Relaxed structures from a DFT study of N on C's site at the antiphase boundary on (110) in SiC (F-43m)

They can include metastable forms and reference structures, such as a clean host or a free molecule. Learned potentials proposed many of the starting structures, and made any amorphous part.

A guest at one site (C175NSi176, charge +1), relaxed in r2SCAN:
352
Lattice="6.1609 -8.7129 0 6.1609 8.7129 0 0 0 34.0665" pbc="T T T"
Si 4.601 -6.343 0.671
Si 7.721 -6.343 0.671
N 6.161 -5.241 0.678
Si 1.54 -1.977 0.671
Si 4.622 -1.967 0.672
Si 7.699 -1.967 0.672
Si 10.781 -1.977 0.671
C 3.08 -0.883 0.678
C 6.161 -0.881 0.678
C 9.242 -0.883 0.678
Si 4.621 2.38 0.671
Si 7.7 2.38 0.671
C 3.063 3.477 0.678
C 6.161 3.475 0.678
C 9.259 3.477 0.678
C 6.161 7.827 0.678
Si 6.161 -8.513 2.223
Si 3.076 -4.151 2.23
Si 9.246 -4.151 2.23
Si 6.161 -4.135 2.243
C 4.627 -3.074 2.192
C 7.694 -3.074 2.192
Si 3.083 0.209 2.22
Si 6.161 0.211 2.224
Si 9.239 0.209 2.22
C 1.528 1.309 2.198
C 4.619 1.299 2.205
C 7.703 1.299 2.205
C 10.794 1.309 2.198
Si 6.161 4.562 2.226
C 4.619 5.65 2.204
C 7.702 5.65 2.204
Si 4.615 -6.327 3.745
Si 7.707 -6.327 3.745
Si 1.539 -1.974 3.742
Si 4.623 -1.971 3.742
Si 7.699 -1.971 3.742
Si 10.782 -1.974 3.742
Si 4.623 2.385 3.745
Si 7.699 2.385 3.745
C 6.161 -5.245 3.752
C 3.079 -0.884 3.766
C 6.161 -0.884 3.77
C 9.243 -0.884 3.766
C 3.081 3.472 3.774
C 6.161 3.472 3.774
C 9.241 3.472 3.774
C 6.161 7.829 3.771
C 4.62 -3.063 5.247
C 7.702 -3.063 5.247
C 1.54 1.293 5.247
C 10.782 1.293 5.247
Si 6.161 -8.502 5.33
Si 3.078 -4.144 5.333
Si 6.161 -4.139 5.328
Si 9.244 -4.144 5.333
Si 3.082 0.211 5.33
Si 6.161 0.212 5.332
Si 9.239 0.211 5.33
C 4.621 1.292 5.251
C 7.701 1.292 5.251
Si 6.161 4.568 5.332
C 4.621 5.651 5.251
C 7.701 5.651 5.251
Si 4.619 -6.339 6.78
Si 7.702 -6.339 6.78
Si 1.54 -1.982 6.782
Si 4.62 -1.982 6.781
Si 7.702 -1.982 6.781
Si 10.782 -1.982 6.782
Si 4.621 2.374 6.782
Si 7.7 2.374 6.782
C 6.161 -5.246 6.897
C 3.08 -0.887 6.904
C 6.161 -0.888 6.905
C 9.242 -0.888 6.904
C 3.08 3.469 6.905
C 6.161 3.469 6.906
C 9.241 3.469 6.905
C 6.161 7.826 6.905
C 6.161 -4.557 8.386
C 3.08 -0.2 8.391
C 6.161 -0.201 8.391
C 9.241 -0.2 8.391
C 3.081 4.156 8.392
C 6.161 4.156 8.392
C 9.241 4.156 8.392
C 6.161 8.512 8.391
Si 4.62 -3.465 8.526
Si 7.702 -3.465 8.526
Si 1.54 0.891 8.527
Si 4.621 0.892 8.528
Si 7.701 0.892 8.528
Si 10.782 0.891 8.527
Si 4.621 5.248 8.528
Si 7.701 5.248 8.528
Si 6.161 -5.658 9.975
C 4.621 -2.383 10.046
C 7.701 -2.383 10.046
Si 3.08 -1.301 9.977
Si 6.161 -1.301 9.977
Si 9.241 -1.301 9.977
C 1.54 1.974 10.046
C 4.621 1.973 10.047
C 7.701 1.973 10.047
C 10.781 1.974 10.046
Si 3.081 3.055 9.977
Si 6.161 3.055 9.978
Si 9.241 3.055 9.977
C 4.621 6.33 10.047
C 7.701 6.33 10.047
Si 6.161 7.412 9.978
C 6.161 -4.561 11.523
C 3.08 -0.205 11.524
C 6.161 -0.205 11.525
C 9.241 -0.205 11.524
C 3.08 4.152 11.525
C 6.161 4.152 11.525
C 9.241 4.152 11.525
C 6.161 8.508 11.525
Si 4.621 -3.475 11.564
Si 7.701 -3.475 11.564
Si 1.54 0.882 11.564
Si 4.621 0.882 11.565
Si 7.701 0.882 11.565
Si 10.781 0.882 11.564
Si 4.621 5.238 11.565
Si 7.701 5.238 11.565
Si 6.161 -5.654 13.08
C 4.621 -2.386 13.094
C 7.701 -2.386 13.094
Si 3.08 -1.298 13.081
Si 6.161 -1.298 13.081
Si 9.241 -1.298 13.081
C 1.54 1.971 13.094
C 4.621 1.971 13.094
C 7.701 1.971 13.094
C 10.781 1.971 13.094
Si 3.08 3.058 13.081
Si 6.161 3.058 13.081
Si 9.241 3.058 13.081
C 4.621 6.327 13.095
C 7.701 6.327 13.095
Si 6.161 7.415 13.081
C 6.161 -4.563 14.622
Si 4.621 -3.474 14.631
Si 7.701 -3.474 14.631
C 3.08 -0.207 14.622
C 6.161 -0.207 14.622
C 9.241 -0.207 14.622
Si 1.54 0.883 14.631
Si 4.621 0.883 14.631
Si 7.701 0.883 14.631
Si 10.782 0.883 14.631
C 3.08 4.15 14.622
C 6.161 4.15 14.622
C 9.241 4.15 14.622
Si 4.621 5.239 14.631
Si 7.701 5.239 14.631
C 6.161 8.506 14.622
Si 6.161 -5.653 16.168
C 4.621 -2.385 16.167
C 7.701 -2.385 16.167
Si 3.08 -1.297 16.168
Si 6.161 -1.297 16.168
Si 9.241 -1.297 16.168
C 1.54 1.971 16.167
C 4.621 1.971 16.167
C 7.701 1.971 16.167
C 10.782 1.971 16.167
Si 3.08 3.059 16.168
Si 6.161 3.059 16.168
Si 9.241 3.059 16.168
C 4.621 6.327 16.167
C 7.701 6.327 16.167
Si 6.161 7.416 16.168
C 6.161 -4.563 17.712
Si 4.621 -3.474 17.705
Si 7.701 -3.474 17.705
C 3.08 -0.207 17.712
C 6.161 -0.207 17.712
C 9.241 -0.207 17.712
Si 1.54 0.883 17.705
Si 4.621 0.883 17.705
Si 7.701 0.883 17.705
Si 10.782 0.883 17.705
C 3.08 4.15 17.712
C 6.161 4.15 17.712
C 9.241 4.15 17.712
Si 4.621 5.239 17.705
Si 7.701 5.239 17.705
C 6.161 8.506 17.712
C 4.621 -2.386 19.24
C 7.701 -2.386 19.24
C 1.54 1.971 19.24
C 4.621 1.971 19.24
C 7.701 1.971 19.24
C 10.782 1.971 19.24
C 4.621 6.327 19.24
C 7.701 6.327 19.24
Si 6.161 -5.654 19.255
Si 3.08 -1.298 19.255
Si 6.161 -1.298 19.255
Si 9.241 -1.298 19.255
Si 3.08 3.058 19.255
Si 6.161 3.058 19.255
Si 9.241 3.058 19.255
Si 6.161 7.415 19.255
C 6.161 -4.561 20.81
Si 4.621 -3.474 20.772
Si 7.701 -3.474 20.772
C 3.08 -0.205 20.809
C 6.161 -0.205 20.809
C 9.241 -0.205 20.809
Si 1.54 0.882 20.771
Si 4.621 0.882 20.771
Si 7.701 0.882 20.771
Si 10.782 0.882 20.772
C 3.08 4.152 20.809
C 6.161 4.152 20.809
C 9.241 4.152 20.809
Si 4.621 5.238 20.771
Si 7.701 5.238 20.771
C 6.161 8.508 20.809
C 4.621 -2.383 22.288
C 7.701 -2.383 22.288
C 1.54 1.974 22.288
C 4.621 1.974 22.287
C 7.701 1.974 22.287
C 10.782 1.974 22.288
C 4.621 6.33 22.287
C 7.701 6.33 22.287
Si 6.161 -5.658 22.36
Si 3.08 -1.301 22.359
Si 6.161 -1.301 22.359
Si 9.241 -1.301 22.359
Si 3.081 3.055 22.359
Si 6.161 3.055 22.358
Si 9.241 3.055 22.359
Si 6.161 7.412 22.359
Si 4.62 -3.464 23.809
Si 7.701 -3.464 23.809
Si 1.54 0.892 23.809
Si 4.621 0.892 23.808
Si 7.701 0.892 23.808
Si 10.782 0.892 23.809
Si 4.621 5.249 23.808
Si 7.701 5.249 23.808
C 6.161 -4.557 23.945
C 3.08 -0.2 23.943
C 6.161 -0.201 23.943
C 9.241 -0.2 23.943
C 3.081 4.156 23.943
C 6.161 4.156 23.942
C 9.241 4.156 23.943
C 6.161 8.512 23.943
C 6.161 -5.244 25.432
C 3.08 -0.887 25.43
C 6.161 -0.888 25.429
C 9.241 -0.887 25.43
C 3.08 3.469 25.429
C 6.161 3.469 25.429
C 9.241 3.469 25.429
C 6.161 7.826 25.429
Si 4.62 -6.338 25.555
Si 7.701 -6.338 25.555
Si 1.54 -1.981 25.554
Si 4.621 -1.982 25.555
Si 7.701 -1.982 25.555
Si 10.782 -1.981 25.554
Si 4.621 2.375 25.554
Si 7.701 2.375 25.554
Si 6.161 -8.5 27.005
Si 3.08 -4.144 27.004
Si 6.161 -4.144 27.007
Si 9.242 -4.144 27.004
Si 3.081 0.213 27.005
Si 6.161 0.212 27.004
Si 9.241 0.213 27.005
Si 6.161 4.569 27.003
C 4.62 -3.063 27.086
C 7.701 -3.063 27.086
C 1.54 1.294 27.086
C 4.621 1.294 27.084
C 7.701 1.294 27.084
C 10.782 1.294 27.086
C 4.621 5.65 27.084
C 7.701 5.65 27.084
Si 4.619 -6.328 28.594
Si 7.703 -6.328 28.594
C 6.161 -5.241 28.571
Si 1.54 -1.971 28.592
Si 4.62 -1.97 28.592
Si 7.701 -1.97 28.592
Si 10.782 -1.971 28.592
C 3.08 -0.884 28.564
C 6.161 -0.884 28.563
C 9.241 -0.884 28.564
Si 4.621 2.385 28.591
Si 7.7 2.385 28.591
C 3.081 3.472 28.563
C 6.161 3.472 28.562
C 9.241 3.472 28.563
C 6.161 7.829 28.563
Si 6.161 -8.506 30.109
Si 3.078 -4.147 30.107
Si 6.161 -4.143 30.111
Si 9.244 -4.147 30.107
C 4.62 -3.06 30.135
C 7.702 -3.06 30.135
Si 3.082 0.207 30.109
Si 6.161 0.208 30.107
Si 9.239 0.207 30.109
C 1.54 1.295 30.135
C 4.621 1.295 30.131
C 7.701 1.295 30.131
C 10.781 1.295 30.135
Si 6.161 4.565 30.107
C 4.621 5.654 30.131
C 7.701 5.654 30.131
Si 4.615 -6.329 31.657
Si 7.707 -6.329 31.657
C 6.161 -5.244 31.678
Si 1.539 -1.975 31.661
Si 4.623 -1.972 31.661
Si 7.699 -1.972 31.661
Si 10.782 -1.975 31.661
C 3.079 -0.883 31.665
C 6.161 -0.883 31.661
C 9.242 -0.883 31.665
Si 4.623 2.384 31.658
Si 7.699 2.384 31.658
C 3.081 3.473 31.657
C 6.161 3.474 31.657
C 9.241 3.474 31.657
C 6.161 7.83 31.661
Si 6.161 -8.514 33.201
Si 3.076 -4.152 33.193
Si 9.246 -4.152 33.193
Si 6.161 -4.136 33.179
C 4.627 -3.074 33.214
C 7.695 -3.074 33.214
Si 3.083 0.208 33.203
Si 6.161 0.209 33.199
Si 9.238 0.208 33.203
C 1.528 1.308 33.209
C 4.619 1.298 33.202
C 7.703 1.298 33.202
C 10.794 1.308 33.209
Si 6.161 4.561 33.197
C 4.619 5.65 33.202
C 7.702 5.65 33.202

A guest at one site (C175NSi176, charge +1), relaxed in r2SCAN:
352
Lattice="6.1609 -8.7129 0 6.1609 8.7129 0 0 0 34.0665" pbc="T T T"
Si 4.621 -6.328 0.671
Si 7.701 -6.328 0.672
C 6.161 -5.239 0.679
Si 1.54 -1.971 0.671
Si 4.621 -1.972 0.671
Si 7.701 -1.972 0.671
Si 10.782 -1.972 0.671
C 3.081 -0.882 0.679
C 6.161 -0.882 0.679
C 9.241 -0.882 0.679
Si 4.621 2.385 0.671
Si 7.701 2.385 0.671
C 3.081 3.474 0.679
C 6.161 3.474 0.679
C 9.241 3.474 0.679
C 6.161 7.831 0.679
Si 6.161 -8.504 2.222
Si 3.081 -4.147 2.222
Si 6.161 -4.147 2.222
Si 9.241 -4.147 2.222
C 4.621 -3.06 2.207
C 7.701 -3.06 2.207
Si 3.081 0.209 2.222
Si 6.161 0.209 2.221
Si 9.241 0.209 2.221
C 1.54 1.297 2.208
C 4.621 1.297 2.207
C 7.701 1.297 2.207
C 10.782 1.297 2.207
Si 6.161 4.566 2.222
C 4.621 5.653 2.207
C 7.701 5.653 2.207
Si 4.621 -6.327 3.738
Si 7.701 -6.327 3.739
Si 1.54 -1.971 3.738
Si 4.621 -1.971 3.738
Si 7.701 -1.971 3.738
Si 10.782 -1.971 3.738
Si 4.621 2.385 3.738
Si 7.701 2.385 3.738
C 6.161 -5.241 3.777
C 3.081 -0.884 3.777
C 6.161 -0.884 3.777
C 9.241 -0.884 3.777
C 3.081 3.472 3.777
C 6.161 3.472 3.777
C 9.241 3.472 3.777
C 6.161 7.829 3.777
Si 6.161 -8.501 5.326
Si 3.08 -4.144 5.325
Si 6.161 -4.144 5.326
Si 9.242 -4.144 5.326
C 4.621 -3.063 5.255
C 7.701 -3.063 5.255
Si 3.081 0.212 5.326
Si 6.161 0.212 5.325
Si 9.241 0.212 5.325
C 1.54 1.294 5.257
C 4.621 1.294 5.255
C 7.701 1.294 5.254
C 10.782 1.294 5.255
Si 6.161 4.569 5.325
C 4.621 5.65 5.255
C 7.701 5.65 5.255
Si 4.621 -6.338 6.775
Si 7.701 -6.337 6.777
Si 1.54 -1.981 6.775
Si 4.621 -1.981 6.775
Si 7.701 -1.981 6.775
Si 10.781 -1.981 6.775
Si 4.621 2.375 6.775
Si 7.701 2.375 6.775
C 6.161 -5.245 6.911
C 3.081 -0.888 6.911
C 6.161 -0.889 6.91
C 9.241 -0.889 6.91
C 3.081 3.468 6.911
C 6.161 3.468 6.91
C 9.241 3.468 6.91
C 6.161 7.825 6.911
C 6.161 -4.559 8.398
C 3.081 -0.201 8.398
C 6.161 -0.202 8.396
C 9.241 -0.202 8.396
C 3.08 4.154 8.398
C 6.161 4.155 8.396
C 9.242 4.155 8.396
C 6.161 8.512 8.398
Si 4.621 -3.464 8.522
Si 7.701 -3.464 8.522
Si 1.54 0.893 8.526
Si 4.621 0.893 8.521
Si 7.701 0.893 8.52
Si 10.781 0.893 8.521
Si 4.621 5.249 8.522
Si 7.701 5.249 8.521
Si 6.16 -5.658 9.972
Si 3.081 -1.302 9.971
Si 6.161 -1.302 9.971
Si 9.241 -1.302 9.971
Si 3.082 3.055 9.972
Si 6.162 3.055 9.97
Si 9.241 3.055 9.97
Si 6.161 7.411 9.971
C 4.621 -2.383 10.053
C 7.701 -2.383 10.052
C 1.54 1.975 10.061
C 4.621 1.974 10.052
C 7.701 1.974 10.051
C 10.781 1.974 10.052
C 4.621 6.33 10.053
C 7.701 6.331 10.052
C 6.161 -4.561 11.533
C 3.081 -0.206 11.534
C 6.161 -0.206 11.529
C 9.241 -0.206 11.529
C 3.081 4.152 11.533
C 6.161 4.152 11.529
C 9.241 4.152 11.529
C 6.16 8.507 11.534
Si 4.619 -3.473 11.56
Si 7.701 -3.473 11.56
Si 1.54 0.877 11.563
Si 4.623 0.881 11.557
Si 7.701 0.882 11.558
Si 10.779 0.881 11.557
Si 4.623 5.24 11.56
Si 7.701 5.238 11.558
Si 6.155 -5.654 13.073
C 4.622 -2.385 13.105
C 7.701 -2.386 13.1
Si 3.078 -1.298 13.077
Si 6.162 -1.295 13.077
Si 9.241 -1.295 13.077
C 1.54 1.976 13.119
C 4.621 1.971 13.097
C 7.701 1.971 13.097
C 10.781 1.971 13.097
Si 3.086 3.059 13.073
Si 6.163 3.059 13.074
Si 9.239 3.059 13.074
C 4.62 6.328 13.105
C 7.701 6.328 13.101
Si 6.164 7.415 13.077
C 6.173 -4.575 14.632
Si 4.618 -3.474 14.633
Si 7.701 -3.465 14.631
C 3.074 -0.194 14.638
C 6.16 -0.204 14.625
C 9.243 -0.204 14.625
Si 1.54 0.87 14.611
Si 4.625 0.885 14.623
Si 7.701 0.886 14.627
Si 10.777 0.885 14.623
C 3.069 4.138 14.632
C 6.159 4.148 14.625
C 9.243 4.148 14.625
Si 4.624 5.239 14.633
Si 7.701 5.237 14.629
C 6.167 8.519 14.638
Si 6.141 -5.638 16.168
C 4.622 -2.385 16.168
C 7.701 -2.382 16.168
Si 3.079 -1.303 16.168
Si 6.161 -1.292 16.168
Si 9.242 -1.292 16.168
N 1.54 1.971 16.168
C 4.603 1.968 16.168
C 7.701 1.97 16.168
C 10.8 1.968 16.168
Si 3.101 3.075 16.168
Si 6.162 3.064 16.168
Si 9.241 3.064 16.168
C 4.62 6.328 16.168
C 7.701 6.325 16.168
Si 6.163 7.41 16.168
C 6.173 -4.575 17.703
Si 4.618 -3.474 17.703
Si 7.701 -3.465 17.705
C 3.074 -0.194 17.698
C 6.16 -0.204 17.71
C 9.243 -0.204 17.71
Si 1.54 0.87 17.725
Si 4.625 0.885 17.712
Si 7.701 0.886 17.709
Si 10.777 0.885 17.712
C 3.069 4.138 17.703
C 6.159 4.148 17.711
C 9.243 4.148 17.711
Si 4.624 5.239 17.703
Si 7.701 5.237 17.707
C 6.167 8.519 17.698
C 4.622 -2.385 19.231
C 7.701 -2.386 19.235
C 1.54 1.976 19.217
C 4.621 1.971 19.239
C 7.701 1.971 19.239
C 10.781 1.971 19.238
C 4.62 6.328 19.231
C 7.701 6.328 19.235
Si 6.155 -5.654 19.263
Si 3.078 -1.298 19.259
Si 6.162 -1.295 19.259
Si 9.241 -1.295 19.259
Si 3.086 3.059 19.263
Si 6.163 3.059 19.262
Si 9.239 3.059 19.262
Si 6.164 7.415 19.259
C 6.161 -4.561 20.802
Si 4.619 -3.473 20.775
Si 7.701 -3.473 20.776
C 3.081 -0.205 20.802
C 6.161 -0.206 20.806
C 9.241 -0.206 20.806
Si 1.54 0.877 20.772
Si 4.623 0.881 20.778
Si 7.701 0.882 20.777
Si 10.779 0.882 20.778
C 3.081 4.152 20.802
C 6.161 4.152 20.806
C 9.241 4.152 20.806
Si 4.623 5.24 20.775
Si 7.701 5.238 20.777
C 6.16 8.507 20.802
C 4.621 -2.383 22.283
C 7.701 -2.383 22.283
C 1.54 1.975 22.274
C 4.621 1.974 22.284
C 7.701 1.974 22.285
C 10.781 1.974 22.284
C 4.621 6.33 22.283
C 7.701 6.331 22.284
Si 6.16 -5.658 22.363
Si 3.081 -1.302 22.365
Si 6.161 -1.302 22.365
Si 9.241 -1.302 22.365
Si 3.082 3.055 22.363
Si 6.162 3.055 22.365
Si 9.241 3.055 22.365
Si 6.161 7.411 22.365
Si 4.621 -3.464 23.814
Si 7.701 -3.464 23.814
Si 1.54 0.893 23.81
Si 4.621 0.893 23.815
Si 7.701 0.893 23.815
Si 10.781 0.893 23.815
Si 4.621 5.249 23.814
Si 7.701 5.249 23.815
C 6.161 -4.559 23.937
C 3.081 -0.201 23.937
C 6.161 -0.202 23.939
C 9.241 -0.202 23.939
C 3.08 4.154 23.937
C 6.161 4.155 23.939
C 9.242 4.155 23.939
C 6.161 8.512 23.937
C 6.161 -5.245 25.424
C 3.081 -0.888 25.424
C 6.161 -0.889 25.426
C 9.241 -0.889 25.426
C 3.081 3.468 25.424
C 6.161 3.468 25.426
C 9.241 3.468 25.426
C 6.161 7.825 25.424
Si 4.621 -6.338 25.561
Si 7.701 -6.337 25.558
Si 1.54 -1.981 25.56
Si 4.621 -1.981 25.56
Si 7.701 -1.981 25.561
Si 10.781 -1.981 25.56
Si 4.621 2.375 25.561
Si 7.701 2.375 25.561
Si 6.161 -8.501 27.01
Si 3.08 -4.144 27.01
Si 6.161 -4.144 27.01
Si 9.242 -4.144 27.01
Si 3.081 0.212 27.01
Si 6.161 0.212 27.011
Si 9.241 0.212 27.011
Si 6.161 4.569 27.01
C 4.621 -3.063 27.08
C 7.701 -3.063 27.081
C 1.54 1.294 27.078
C 4.621 1.294 27.081
C 7.701 1.294 27.081
C 10.782 1.294 27.081
C 4.621 5.65 27.08
C 7.701 5.65 27.081
Si 4.621 -6.327 28.598
Si 7.701 -6.327 28.596
C 6.161 -5.241 28.558
Si 1.54 -1.971 28.598
Si 4.621 -1.971 28.597
Si 7.701 -1.971 28.598
Si 10.782 -1.971 28.597
C 3.081 -0.884 28.558
C 6.161 -0.884 28.559
C 9.241 -0.884 28.559
Si 4.621 2.386 28.598
Si 7.701 2.386 28.598
C 3.081 3.472 28.558
C 6.161 3.472 28.559
C 9.241 3.472 28.559
C 6.161 7.829 28.558
Si 6.161 -8.504 30.114
Si 3.081 -4.147 30.114
Si 6.161 -4.147 30.114
Si 9.242 -4.147 30.114
C 4.621 -3.06 30.128
C 7.701 -3.06 30.128
Si 3.081 0.209 30.114
Si 6.161 0.209 30.114
Si 9.241 0.209 30.114
C 1.54 1.297 30.128
C 4.621 1.297 30.128
C 7.701 1.297 30.129
C 10.782 1.297 30.128
Si 6.161 4.566 30.114
C 4.621 5.653 30.128
C 7.701 5.653 30.128
Si 4.621 -6.328 31.664
Si 7.701 -6.328 31.664
C 6.161 -5.239 31.656
Si 1.54 -1.971 31.664
Si 4.621 -1.972 31.664
Si 7.701 -1.972 31.664
Si 10.782 -1.972 31.664
C 3.081 -0.882 31.656
C 6.161 -0.882 31.656
C 9.241 -0.882 31.656
Si 4.621 2.385 31.664
Si 7.701 2.385 31.664
C 3.081 3.474 31.656
C 6.161 3.474 31.656
C 9.241 3.474 31.656
C 6.161 7.831 31.656
Si 6.161 -8.505 33.201
Si 3.081 -4.148 33.201
Si 6.161 -4.148 33.201
Si 9.242 -4.148 33.201
C 4.621 -3.06 33.201
C 7.701 -3.06 33.201
Si 3.081 0.208 33.201
Si 6.161 0.208 33.201
Si 9.241 0.208 33.201
C 1.54 1.297 33.201
C 4.621 1.297 33.201
C 7.701 1.297 33.201
C 10.782 1.297 33.201
Si 6.161 4.565 33.201
C 4.621 5.653 33.201
C 7.701 5.653 33.201
